Relaxed surfaces of Ho2Ni3Ir (R-3m)

Miller indices refer to the conventional cell with roughly a = 5.1 Å, c = 13.0 Å. A slab's termination, or an adsorbate's site, needn't be the most stable one. Unless it was free, the lattice is the bulk crystal's, which may come from another functional.

A (11-20) slab (6 Ho, 3 Ir and 9 Ni atoms), relaxed in RPBE:
18
Lattice="5.2528 0 0 0.2956 7.3173 0 0 0 22.9942" pbc="T T F"
Ni 4.173 5.399 7.928
Ho 1.532 4.764 8.747
Ho 4.091 2.655 8.855
Ni 2.902 7.314 9.132
Ir 5.536 7.306 9.142
Ni 1.38 1.941 10.123
Ni 4.147 5.42 10.262
Ho 3.932 0.927 11.497
Ni 0.152 3.634 11.497
Ir 2.766 3.636 11.497
Ho 1.556 6.354 11.497
Ni 4.147 5.42 12.732
Ni 1.38 1.941 12.871
Ni 2.902 7.314 13.862
Ir 5.536 7.306 13.853
Ho 4.091 2.655 14.139
Ho 1.532 4.764 14.247
Ni 4.173 5.399 15.066

A (11-20) slab with CO added as an adsorbate (1 C, 6 Ho, 3 Ir, 9 Ni and 1 O atoms), relaxed in RPBE with the first 11 atoms held:
20
Lattice="5.2528 0 0 0.2956 7.3173 0 0 0 22.9942" pbc="T T F"
Ni 4.173 5.399 6.678
Ho 1.532 4.764 7.497
Ho 4.091 2.655 7.605
Ni 2.902 7.314 7.882
Ir 5.536 7.306 7.892
Ni 1.38 1.941 8.873
Ni 4.147 5.42 9.012
Ho 3.932 0.927 10.247
Ni 0.152 3.634 10.247
Ir 2.766 3.636 10.247
Ho 1.556 6.354 10.247
Ni 1.37 1.852 11.375
Ni 4.136 5.41 11.508
Ni 2.625 0.016 12.701
Ir 5.2 0.11 12.766
Ho 3.874 2.599 13.069
Ho 1.409 4.685 13.058
C 1.415 1.424 13.207
Ni 4.137 5.467 13.797
O 1.669 2.498 14.019
